Relaxed point defects in ScZr6N8 (Fm-3m)

Each is one defect in a periodic cell, named by the atoms that it adds and removes. Nearby atoms may have rearranged, and its site needn't be the most stable one. Unless it was free, the lattice is the bulk crystal's, which may come from another functional.

One interstitial He atom (HeN8ScZr6), relaxed in r2SCAN with the lattice free:
16
Lattice="4.5515 0.0006 -4.5515 -4.5515 -4.5515 0.0006 0.0006 4.5515 -4.5515" pbc="T T T"
Zr 2.208 2.208 -9.035
Sc 4.484 4.484 -9.035
N -0.068 -0.068 -6.856
Zr 2.208 -0.068 -6.759
Zr -0.068 2.208 -6.759
N 2.208 2.208 -6.759
Zr 4.484 2.208 -6.759
Zr 2.208 4.484 -6.759
N -0.068 -2.441 -4.483
N -2.441 -0.068 -4.483
He -0.068 -0.068 -4.482
N 2.305 -0.068 -4.483
Zr 2.208 2.208 -4.483
N -0.068 2.305 -4.483
N -2.344 -2.344 -2.207
N -0.068 -0.068 -2.11
